Relaxed structures from a DFT study of these cases:
- an O vacancy near the interface of monoclinic HfO2(001) on amorphous SiO2
- an O vacancy with added 2 H near the interface of monoclinic HfO2(001) on amorphous SiO2

They can include metastable forms and reference structures, such as a clean host or a free molecule. Learned potentials proposed many of the starting structures, and made any amorphous part.

A periodic cell (H2Hf50O177Si39, charge -2), relaxed in r2SCAN:
268
Lattice="11.4649 0 0 0.1224 11.5557 0 0 0 26.6217" pbc="T T T"
O 0.581 4.079 0.023
O 2.883 8.671 0.045
O 10.596 1.78 0.07
O 7.947 8.887 0.108
O 1.179 6.758 0.165
O 3.51 11.409 0.182
O 6.157 4.218 0.298
O 9.669 5.301 0.544
O 0.603 9.345 0.494
O 7.461 0.325 0.606
O 5.454 7.096 0.731
Hf 5.672 11.479 0.766
H 2.812 2.55 0.887
Hf 3.553 6.814 0.949
Hf 10.008 9.043 0.982
Hf 0.868 2.231 1.217
Hf 7.773 4.524 1.239
Hf 9.145 0.828 1.395
Hf 4.772 3.26 1.455
Hf 0.165 5.601 1.584
Hf 2.444 10.115 1.575
Hf 6.839 8.024 1.686
O 1.259 0.346 1.778
O 8.353 2.723 1.781
O 3.662 4.957 1.778
O 5.9 9.777 1.902
O 10.653 7.375 1.98
O 5.516 1.473 2.385
O 7.769 6.202 2.443
O 10.163 10.724 2.365
O 0.962 3.798 2.528
O 3.32 8.39 2.549
O 10.868 1.782 2.712
O 8.644 8.704 2.716
O 6.344 4.048 2.821
O 1.707 6.317 2.792
O 3.901 10.998 2.783
O 10.377 5.152 3.231
O 8.188 0.596 3.281
O 3.64 2.923 3.312
O 1.274 9.773 3.267
O 5.92 7.619 3.494
Hf 0.235 0.046 3.667
Hf 7.18 2.326 3.716
Hf 2.644 4.666 3.722
Hf 9.523 7.004 3.719
Hf 4.874 9.391 3.771
Hf 4.003 1.088 4.074
Hf 1.798 7.966 4.141
Hf 8.694 10.333 4.118
Hf 10.899 3.383 4.165
Hf 6.352 5.721 4.194
O 1.963 0.826 4.399
O 8.893 3.074 4.487
O 4.351 5.452 4.461
O 11.254 7.599 4.544
O 6.681 10.076 4.457
O 5.91 1.348 5.049
O 10.578 10.592 5.032
O 1.349 3.668 5.095
O 8.256 5.968 5.102
O 3.676 8.291 5.15
O 11.177 1.503 5.33
O 6.632 3.813 5.368
O 2.089 6.118 5.394
O 8.979 8.429 5.361
O 4.402 10.765 5.354
O 3.625 2.031 5.938
O 1.386 8.998 5.915
O 8.308 11.306 5.947
O 10.53 4.397 5.964
O 5.983 6.614 6.049
Hf 1.615 1.763 6.311
Hf 6.3 10.995 6.334
Hf 8.503 4.053 6.379
Hf 3.951 6.383 6.389
Hf 10.869 8.658 6.354
Hf 9.91 0.476 6.754
Hf 5.363 2.779 6.754
Hf 0.793 5.105 6.803
Hf 7.725 7.378 6.806
Hf 3.131 9.682 6.766
O 2.149 11.463 7.034
O 8.971 2.249 7.113
O 4.362 4.549 7.098
O 6.734 9.155 7.086
O 11.334 6.895 7.211
O 10.9 10.298 7.647
O 6.218 1.058 7.676
O 1.671 3.379 7.702
O 8.608 5.669 7.756
O 4.024 7.978 7.757
O 0.131 1.314 7.949
O 4.791 10.529 7.938
O 7.011 3.647 7.964
O 2.463 5.951 8.026
O 9.368 8.218 8.028
O 4.299 2.476 8.547
O 2.023 9.319 8.51
O 8.892 0.129 8.581
O 11.233 4.782 8.63
O 6.686 7.085 8.649
Hf 1.091 11.134 8.893
Hf 7.899 1.89 9.045
Hf 3.335 4.239 8.983
Hf 5.678 8.828 8.957
Hf 10.236 6.536 9.091
Hf 4.723 0.63 9.305
Hf 0.193 2.94 9.386
Hf 7.129 5.236 9.426
Hf 9.402 9.847 9.383
Hf 2.502 7.569 9.471
O 2.71 0.254 9.665
O 9.67 2.672 9.689
O 7.413 9.548 9.716
O 5.056 5.012 9.791
O 0.535 7.142 9.921
O 11.294 10.134 10.221
O 6.571 0.731 10.253
O 2.088 3.177 10.31
O 8.976 5.47 10.419
O 4.425 7.753 10.389
O 7.16 3.49 10.493
O 5.145 10.214 10.529
O 0.454 1.014 10.556
O 2.792 5.623 10.649
O 9.711 7.957 10.732
O 4.354 1.597 11.083
O 2.117 8.836 11.127
O 9.006 10.904 11.175
O 11.287 3.817 11.273
Hf 2.361 1.209 11.521
Hf 9.13 3.481 11.524
O 6.693 6.143 11.491
Hf 4.713 5.896 11.62
Hf 7.082 10.436 11.629
Hf 0.123 8.248 11.731
Hf 6.286 2.162 11.781
Hf 3.873 9.453 11.909
Hf 10.775 11.54 11.864
Hf 1.555 4.555 12.048
Hf 8.428 6.96 12.315
O 7.54 8.711 12.35
O 3.041 11.132 12.358
O 5.056 3.866 12.452
O 1.449 6.891 12.617
O 11.052 9.835 12.748
O 9.715 1.616 12.891
O 2.587 2.865 12.86
O 7.281 0.556 12.971
O 9.304 4.896 13.023
O 4.016 7.703 13.017
O 5.469 10.459 13.12
O 0.735 0.648 13.177
O 7.598 3.025 13.167
O 10.462 7.031 13.179
O 3.282 5.382 13.279
Si 4.077 3.072 13.493
O 4.842 1.57 13.614
Si 2.725 6.873 13.598
Si 8.293 1.649 13.677
O 0.461 4.754 13.671
Si 10.53 5.505 13.884
Si 5.073 0.033 14.245
O 8.006 6.862 14.324
O 1.631 9.811 14.299
Si 0.855 11.275 14.481
O 3.981 3.526 15.009
O 2.331 7.386 15.099
O 10.817 11.014 15.094
O 3.949 11.052 15.103
O 8.254 1.615 15.321
O 6.147 0.211 15.439
O 8.986 9.062 15.402
O 10.293 5.27 15.492
Si 1.634 8.777 15.556
Si 8.212 7.644 15.687
O 1.532 0.393 15.752
O 11.549 8.63 15.989
Si 10.336 9.726 15.956
Si 6.924 1.359 16.242
Si 2.922 11.105 16.322
O 6.788 7.911 16.405
O 6.047 2.726 16.451
Si 4.655 3.566 16.451
O 2.474 9.577 16.71
O 4.818 5.136 16.8
O 9.039 6.916 16.924
Si 10.2 5.799 17.003
O 3.556 2.949 17.462
O 0.164 6.426 17.453
O 10.054 10.205 17.465
O 3.407 0.298 17.618
O 7.204 0.773 17.732
O 4.582 7.679 17.659
Si 6.088 8.307 17.781
Si 4.207 6.119 17.932
O 6.265 9.898 17.937
O 2.626 5.94 18.12
O 9.909 4.7 18.215
Si 3.063 1.708 18.344
O 1.471 1.776 18.611
Si 1.168 6.287 18.696
Si 6.991 11.097 18.745
Si 9.991 10.549 19.019
O 6.666 7.663 19.176
O 10.727 0.337 19.274
O 4.951 5.657 19.295
O 8.42 10.696 19.425
O 1.236 7.663 19.526
Si 0.323 1.464 19.714
O 3.91 1.78 19.712
Si 10.629 4.362 19.656
O 0.597 5.126 19.673
O 10.909 2.795 19.902
O 10.68 9.367 19.898
O 5.912 11.453 19.896
Si 6.131 6.429 20.073
O 1.763 10.06 20.335
O 7.359 5.439 20.367
Si 0.664 8.857 20.417
Si 4.738 0.814 20.701
O 9.758 4.822 20.953
O 1.11 0.975 21.064
Si 2.092 11.199 21.449
O 5.467 6.851 21.506
O 3.697 11.51 21.489
O 5.699 1.717 21.626
Si 8.295 4.986 21.603
O 5.207 4.23 22.016
O 0.511 8.385 21.972
O 7.703 3.562 22.185
Si 6.184 3.01 22.45
Si 5.02 5.735 22.596
O 8.263 6.16 22.751
O 1.509 10.589 22.849
O 3.522 5.854 23.113
Si 0.639 9.268 23.324
O 5.963 5.866 23.904
O 10.654 9.71 23.861
O 6.008 2.559 23.999
Si 7.365 6.628 24.049
O 10.255 0.633 24.284
O 1.591 4.854 24.29
O 7.107 8.203 24.28
O 3.679 1.193 24.448
O 11.308 2.943 24.392
Si 3.139 5.172 24.547
O 8.242 10.476 24.489
O 1.291 8.43 24.55
H 2.565 10.564 24.723
O 10.597 5.426 24.75
Si 9.799 10.741 24.763
Si 4.702 2.378 24.939
O 3.875 3.755 24.871
Si 0.297 4.354 25.049
Si 11.199 1.558 25.18
Si 7.251 9.473 25.318
Si 2.727 0.258 25.372
O 8.101 6.059 25.383
O 1.272 1.089 25.628
O 3.478 6.152 25.727
O 5.925 10.262 25.746
Si 9.668 6.218 25.802
O 10.144 7.723 25.992
Si 1.374 8.248 26.165
O 5.088 1.907 26.444
O 9.985 10.743 26.371

A periodic cell (H2Hf50O177Si39, charge +2), relaxed in r2SCAN:
268
Lattice="11.4649 0 0 0.1224 11.5557 0 0 0 26.6217" pbc="T T T"
O 0.587 4.033 0.021
O 10.431 1.828 0.074
O 2.848 8.68 0.088
O 7.924 8.799 0.129
O 3.435 11.372 0.055
H 2.62 2.175 0.179
O 1.163 6.757 0.195
O 6.345 4.131 0.296
O 9.707 5.293 0.494
O 0.559 9.344 0.5
O 7.287 0.399 0.555
O 5.418 7.013 0.766
Hf 5.568 11.274 0.827
Hf 3.504 6.808 0.95
Hf 9.981 9.001 0.981
Hf 0.631 2.214 1.246
Hf 7.935 4.49 1.277
Hf 9.024 0.731 1.363
Hf 4.937 3.361 1.53
Hf 0.155 5.59 1.573
Hf 2.372 10.089 1.562
O 1.245 0.381 1.745
O 3.643 4.888 1.701
Hf 6.844 7.904 1.687
O 8.352 2.664 1.838
O 5.958 9.685 1.95
O 10.647 7.344 1.999
O 5.478 1.484 2.326
O 10.12 10.687 2.377
O 0.899 3.755 2.524
O 7.773 6.141 2.472
O 3.287 8.375 2.558
O 10.769 1.734 2.711
O 8.63 8.638 2.731
O 3.956 10.971 2.652
O 1.723 6.255 2.791
O 6.34 4.014 2.851
O 3.497 2.828 3.118
O 8.08 0.497 3.231
O 10.304 5.09 3.186
O 1.248 9.751 3.253
O 5.889 7.547 3.501
Hf 0.196 0.006 3.667
Hf 7.184 2.252 3.732
Hf 2.611 4.601 3.711
Hf 9.516 6.965 3.735
Hf 4.858 9.326 3.767
Hf 3.97 1.058 4.008
Hf 1.786 7.923 4.148
Hf 8.669 10.268 4.118
Hf 10.859 3.361 4.181
Hf 6.329 5.692 4.241
O 1.949 0.755 4.378
O 8.872 2.996 4.526
O 4.33 5.331 4.469
O 6.664 9.983 4.483
O 11.252 7.534 4.561
O 5.86 1.301 5.007
O 10.556 10.557 5.029
O 1.317 3.637 5.08
O 8.239 5.93 5.129
O 3.664 8.234 5.153
O 11.17 1.466 5.313
O 4.369 10.726 5.305
O 6.625 3.767 5.396
O 2.074 6.078 5.399
O 8.976 8.387 5.376
O 3.598 2.076 5.84
O 10.503 4.395 5.941
O 1.374 8.978 5.896
O 8.279 11.32 5.899
O 5.958 6.585 6.066
Hf 1.604 1.726 6.292
Hf 6.28 10.948 6.31
Hf 8.484 4.048 6.39
Hf 3.922 6.343 6.404
Hf 10.867 8.608 6.365
Hf 9.907 0.414 6.727
Hf 5.318 2.744 6.73
Hf 0.781 5.061 6.811
Hf 7.717 7.346 6.825
Hf 3.116 9.648 6.757
O 2.163 11.448 7.03
O 8.995 2.239 7.144
O 4.383 4.528 7.144
O 6.732 9.121 7.105
O 11.337 6.856 7.241
O 6.212 1.039 7.643
O 10.888 10.267 7.629
O 1.656 3.337 7.691
O 8.584 5.64 7.78
O 4.009 7.942 7.763
O 0.107 1.276 7.935
O 4.784 10.507 7.917
O 7.021 3.611 8.004
O 2.45 5.901 8.036
O 9.36 8.18 8.032
O 8.823 0.068 8.504
O 4.261 2.41 8.515
O 2.004 9.286 8.49
O 11.159 4.697 8.613
O 6.677 7.027 8.687
Hf 7.916 1.865 8.928
Hf 1.093 11.107 8.887
Hf 3.329 4.199 8.995
Hf 5.67 8.798 8.963
Hf 10.235 6.507 9.098
Hf 4.701 0.587 9.297
Hf 0.16 2.882 9.384
Hf 9.38 9.82 9.375
Hf 7.101 5.198 9.471
Hf 2.497 7.549 9.479
O 2.709 0.236 9.666
O 7.392 9.528 9.727
O 9.641 2.42 9.875
O 5.096 4.87 9.868
O 0.536 7.082 9.931
O 6.591 0.836 10.25
O 11.265 10.128 10.195
O 2.027 3.17 10.292
O 8.977 5.372 10.41
O 4.439 7.727 10.392
O 0.464 0.987 10.538
O 7.342 3.284 10.547
O 5.136 10.228 10.512
O 2.837 5.599 10.641
O 9.696 7.92 10.718
O 4.316 1.621 11.06
O 2.118 8.836 11.103
O 8.969 10.956 11.128
O 11.258 3.854 11.259
Hf 2.312 1.204 11.541
O 6.717 6.098 11.515
Hf 9.22 3.61 11.618
Hf 7.061 10.456 11.617
Hf 4.707 5.904 11.656
Hf 0.117 8.244 11.725
Hf 6.13 2.188 11.811
Hf 10.752 11.538 11.838
Hf 3.864 9.46 11.917
Hf 1.552 4.59 12.051
O 3.033 11.137 12.349
Hf 8.411 7.018 12.396
O 7.525 8.75 12.365
O 5.005 3.848 12.498
O 1.468 6.873 12.576
O 10.994 9.831 12.7
O 9.639 1.656 12.8
O 2.538 2.885 12.844
O 7.216 0.661 12.881
O 4.013 7.695 13.004
O 0.707 0.657 13.131
O 7.606 3.066 13.059
O 9.356 4.928 13.104
O 5.462 10.502 13.09
O 10.483 7.065 13.166
O 3.283 5.384 13.285
O 4.77 1.583 13.603
Si 3.992 3.091 13.557
Si 2.716 6.88 13.608
Si 8.251 1.699 13.664
O 0.473 4.776 13.665
Si 10.588 5.584 13.956
Si 5.03 0.036 14.255
O 1.596 9.824 14.257
O 8.07 6.923 14.358
Si 0.84 11.298 14.462
O 10.787 11.049 15.028
O 3.869 3.507 15.065
O 2.289 7.408 15.077
O 3.929 11.004 15.088
O 8.204 1.675 15.284
O 6.138 0.253 15.394
Si 1.586 8.803 15.536
O 8.935 9.143 15.497
O 10.412 5.415 15.554
O 1.534 0.426 15.7
Si 8.215 7.693 15.756
O 11.493 8.653 15.921
Si 10.325 9.797 15.971
Si 6.884 1.398 16.244
Si 2.898 11.121 16.313
O 5.994 2.755 16.421
O 6.75 7.876 16.386
Si 4.598 3.595 16.493
O 2.407 9.606 16.694
O 4.771 5.174 16.771
O 9.031 6.952 16.975
Si 10.25 5.9 17.088
O 3.529 2.988 17.529
O 10.194 10.351 17.466
O 3.416 0.331 17.569
O 0.148 6.614 17.591
O 4.558 7.732 17.637
O 7.187 0.806 17.716
Si 6.066 8.346 17.756
O 6.296 9.933 17.833
Si 4.195 6.171 17.918
O 2.617 6.005 18.115
O 9.996 4.734 18.23
Si 3.062 1.703 18.368
O 1.483 1.714 18.68
Si 7.012 11.091 18.707
Si 1.207 6.383 18.782
Si 10.041 10.591 19.042
O 6.651 7.739 19.162
O 4.973 5.702 19.259
O 10.724 0.374 19.439
O 8.447 10.687 19.365
O 3.947 1.735 19.705
Si 10.706 4.402 19.681
O 0.66 5.183 19.72
O 1.353 7.717 19.669
Si 0.359 1.482 19.827
O 10.741 9.377 19.866
O 5.921 11.371 19.87
O 10.987 2.846 19.97
Si 6.15 6.48 20.035
O 7.393 5.501 20.313
Si 0.709 8.935 20.48
O 1.798 10.148 20.46
Si 4.797 0.78 20.675
O 9.806 4.885 20.948
O 1.16 1.034 21.195
O 5.827 1.715 21.5
Si 8.331 5.048 21.542
O 5.495 6.859 21.489
O 3.657 0.013 21.581
Si 2.169 11.27 21.577
O 5.171 4.212 21.93
O 0.487 8.531 22.047
O 7.723 3.628 22.127
Si 6.223 3.036 22.297
Si 5.03 5.717 22.529
O 8.289 6.202 22.714
O 1.672 10.658 23.032
O 3.54 5.871 23.083
Si 0.696 9.38 23.397
O 5.989 5.759 23.844
O 5.989 2.542 23.857
Si 7.36 6.572 24.001
O 10.732 9.855 23.984
O 9.94 0.723 24.331
O 1.68 4.715 24.31
O 7.012 8.118 24.304
O 11.24 2.952 24.393
O 3.485 1.437 24.544
Si 3.171 5.256 24.53
O 8.172 10.367 24.514
O 1.301 8.444 24.58
O 10.703 5.473 24.735
Si 4.698 2.509 24.774
Si 9.694 10.759 24.797
O 4.035 3.929 24.987
Si 0.33 4.334 25.032
Si 10.989 1.582 25.153
O 8.143 6.024 25.327
Si 7.193 9.36 25.335
O 1.006 0.906 25.537
Si 9.697 6.222 25.738
O 3.415 6.285 25.691
Si 2.606 0.97 25.816
O 5.868 10.126 25.828
O 10.152 7.727 25.989
Si 1.347 8.246 26.17
O 5.258 1.924 26.283
H 6.239 1.953 26.315
O 9.857 10.773 26.429

A periodic cell (H2Hf50O177Si39, charge +2), relaxed in r2SCAN:
268
Lattice="11.4649 0 0 0.1224 11.5557 0 0 0 26.6217" pbc="T T T"
O 3.359 11.25 0.005
O 10.566 1.766 0.056
O 0.601 4.051 0.074
O 2.851 8.638 0.098
O 7.937 8.846 0.103
O 6.268 4.117 0.238
O 1.133 6.77 0.169
O 0.573 9.43 0.355
O 7.344 0.345 0.57
O 9.705 5.29 0.568
O 5.437 7 0.792
Hf 5.597 11.394 0.761
Hf 9.974 9.017 0.915
Hf 3.522 6.78 0.959
Hf 7.846 4.516 1.225
Hf 0.679 2.269 1.335
Hf 9.041 0.777 1.364
Hf 4.92 3.296 1.453
Hf 0.148 5.638 1.593
Hf 2.41 10.071 1.573
O 1.257 0.398 1.72
O 3.63 4.854 1.679
Hf 6.836 7.969 1.68
O 8.377 2.705 1.78
O 5.912 9.736 1.899
O 10.669 7.415 1.981
O 10.139 10.707 2.31
O 5.536 1.492 2.384
O 7.775 6.178 2.451
O 0.884 3.816 2.572
O 3.309 8.393 2.563
O 10.784 1.765 2.724
O 8.63 8.683 2.696
O 3.93 11.011 2.651
O 6.36 4.033 2.808
O 1.765 6.28 2.77
O 3.422 2.781 3.042
O 8.142 0.555 3.238
O 10.346 5.167 3.236
O 1.231 9.748 3.218
O 5.912 7.596 3.502
Hf 0.209 0.013 3.654
Hf 7.178 2.292 3.719
Hf 2.636 4.603 3.689
Hf 9.512 7.011 3.72
Hf 4.87 9.366 3.749
Hf 3.981 1.075 4.008
Hf 1.8 7.936 4.149
Hf 8.677 10.302 4.093
Hf 10.859 3.408 4.204
Hf 6.348 5.712 4.201
O 1.948 0.753 4.38
O 4.347 5.344 4.439
O 8.877 3.048 4.509
O 11.259 7.566 4.549
O 6.675 10.039 4.451
O 5.876 1.335 5.021
O 10.563 10.581 5.002
O 1.333 3.663 5.091
O 8.248 5.959 5.113
O 3.678 8.264 5.146
O 11.176 1.492 5.311
O 4.383 10.755 5.298
O 6.625 3.798 5.376
O 2.09 6.103 5.387
O 8.979 8.417 5.357
O 3.601 2.117 5.814
O 1.382 9.01 5.883
O 8.293 11.33 5.893
O 10.511 4.409 5.966
O 5.969 6.6 6.042
Hf 1.607 1.748 6.286
Hf 6.295 10.974 6.301
Hf 8.484 4.073 6.38
Hf 3.941 6.364 6.388
Hf 10.875 8.627 6.352
Hf 9.915 0.438 6.716
Hf 5.327 2.766 6.722
Hf 0.801 5.083 6.811
Hf 7.72 7.365 6.808
Hf 3.127 9.67 6.75
O 2.18 11.474 7.029
O 8.988 2.256 7.126
O 4.389 4.549 7.134
O 6.735 9.139 7.086
O 11.348 6.878 7.23
O 6.219 1.058 7.64
O 10.898 10.29 7.611
O 1.667 3.353 7.695
O 8.589 5.661 7.768
O 4.017 7.959 7.752
O 0.114 1.296 7.931
O 4.793 10.525 7.909
O 7.023 3.632 7.991
O 2.46 5.918 8.029
O 9.367 8.2 8.02
O 8.832 0.087 8.497
O 4.265 2.426 8.503
O 2.014 9.305 8.483
O 11.177 4.721 8.615
O 6.679 7.043 8.67
Hf 7.921 1.882 8.917
Hf 1.101 11.126 8.88
Hf 3.335 4.215 8.99
Hf 5.675 8.815 8.951
Hf 10.24 6.524 9.089
Hf 4.707 0.604 9.291
Hf 0.17 2.902 9.382
Hf 9.387 9.84 9.364
Hf 7.108 5.218 9.462
Hf 2.502 7.566 9.471
O 2.715 0.252 9.664
O 7.4 9.539 9.719
O 9.648 2.441 9.86
O 5.104 4.887 9.862
O 0.542 7.1 9.921
O 6.598 0.851 10.242
O 11.27 10.145 10.182
O 2.037 3.186 10.295
O 8.985 5.379 10.393
O 4.445 7.743 10.383
O 0.471 1.003 10.537
O 7.346 3.299 10.537
O 5.143 10.242 10.504
O 2.843 5.613 10.637
O 9.703 7.924 10.72
O 4.323 1.634 11.056
O 2.121 8.843 11.1
O 8.977 10.966 11.122
O 11.264 3.867 11.259
Hf 2.319 1.218 11.54
O 6.725 6.117 11.509
Hf 9.225 3.623 11.607
Hf 4.713 5.917 11.65
Hf 7.068 10.467 11.609
Hf 0.12 8.243 11.724
Hf 6.138 2.2 11.804
Hf 10.763 11.545 11.833
Hf 3.869 9.471 11.907
Hf 1.558 4.601 12.054
O 3.035 11.146 12.34
Hf 8.414 7.033 12.41
O 7.534 8.767 12.369
O 5.015 3.862 12.49
O 1.471 6.873 12.573
O 11.005 9.835 12.69
O 9.648 1.664 12.788
O 2.549 2.897 12.849
O 7.223 0.669 12.87
O 4.014 7.706 12.998
O 0.716 0.663 13.136
O 7.616 3.072 13.052
O 9.354 4.944 13.092
O 5.461 10.511 13.082
O 10.486 7.074 13.187
O 3.291 5.393 13.283
O 4.787 1.598 13.599
Si 4.006 3.108 13.556
Si 2.72 6.888 13.604
Si 8.26 1.703 13.653
O 0.473 4.784 13.668
Si 10.583 5.583 13.963
Si 5.035 0.047 14.247
O 1.6 9.828 14.261
O 8.064 6.934 14.372
Si 0.844 11.302 14.466
O 10.784 11.046 15.011
O 3.902 3.529 15.064
O 2.289 7.411 15.074
O 3.923 11.046 15.083
O 8.217 1.666 15.272
O 6.152 0.236 15.381
Si 1.595 8.807 15.541
O 8.94 9.142 15.514
O 10.38 5.373 15.557
O 1.523 0.417 15.724
Si 8.222 7.691 15.777
O 11.506 8.668 15.948
Si 10.33 9.806 15.971
Si 6.901 1.376 16.235
Si 2.905 11.126 16.322
O 6.012 2.732 16.422
O 6.765 7.861 16.432
Si 4.624 3.582 16.499
O 2.438 9.601 16.689
O 4.805 5.152 16.811
O 9.06 6.954 16.984
Si 10.251 5.871 17.095
O 3.547 2.965 17.52
O 10.196 10.394 17.454
O 3.425 0.317 17.589
O 0.188 6.541 17.553
O 7.207 0.77 17.698
O 4.574 7.689 17.701
Si 6.083 8.304 17.813
O 6.297 9.894 17.906
Si 4.213 6.125 17.97
O 2.636 5.932 18.165
O 9.972 4.742 18.274
Si 3.09 1.696 18.387
O 1.511 1.716 18.7
Si 7.029 11.082 18.722
Si 1.212 6.349 18.781
Si 10.053 10.601 19.033
O 6.68 7.671 19.204
O 4.988 5.648 19.31
O 10.74 0.376 19.448
O 8.466 10.686 19.378
O 1.368 7.721 19.606
O 3.984 1.749 19.72
Si 10.679 4.4 19.728
Si 0.376 1.483 19.835
O 0.615 5.216 19.771
O 10.746 9.366 19.828
O 5.967 11.415 19.892
O 11.007 2.846 19.981
Si 6.162 6.425 20.09
O 7.385 5.433 20.406
Si 0.717 8.923 20.429
O 1.796 10.142 20.414
Si 4.817 0.787 20.705
O 9.775 4.809 21.025
O 1.171 1.019 21.202
O 5.501 6.822 21.536
Si 2.184 11.246 21.541
O 3.789 11.529 21.547
O 5.797 1.681 21.622
Si 8.307 4.976 21.647
O 5.152 4.174 22.01
O 0.489 8.498 21.993
O 7.684 3.578 22.271
Si 6.172 2.993 22.451
Si 5.009 5.689 22.573
O 8.27 6.135 22.821
O 1.703 10.605 22.985
O 3.509 5.88 23.086
Si 0.706 9.348 23.336
O 5.936 5.732 23.914
O 10.753 9.895 23.91
O 5.895 2.517 24.007
Si 7.315 6.524 24.086
O 9.875 0.76 24.272
O 1.558 4.953 24.335
O 6.984 8.082 24.349
O 3.394 1.349 24.441
O 8.156 10.334 24.427
O 0.154 2.776 24.469
Si 3.117 5.273 24.531
O 1.306 8.431 24.537
Si 9.661 10.758 24.705
O 10.521 5.203 24.773
Si 4.578 2.453 24.906
O 3.827 3.86 24.938
Si 10.984 1.489 25.129
Si 0.345 4.291 25.083
Si 7.178 9.373 25.311
O 0.922 0.39 25.383
O 8.072 5.984 25.443
Si 2.602 0.832 25.73
O 3.449 6.269 25.705
Si 9.659 6.141 25.772
O 5.877 10.187 25.787
O 10.14 7.653 25.947
H 0.761 11.114 25.859
Si 1.368 8.238 26.13
O 9.893 10.78 26.323
O 4.791 1.906 26.456
H 2.241 2.069 26.513
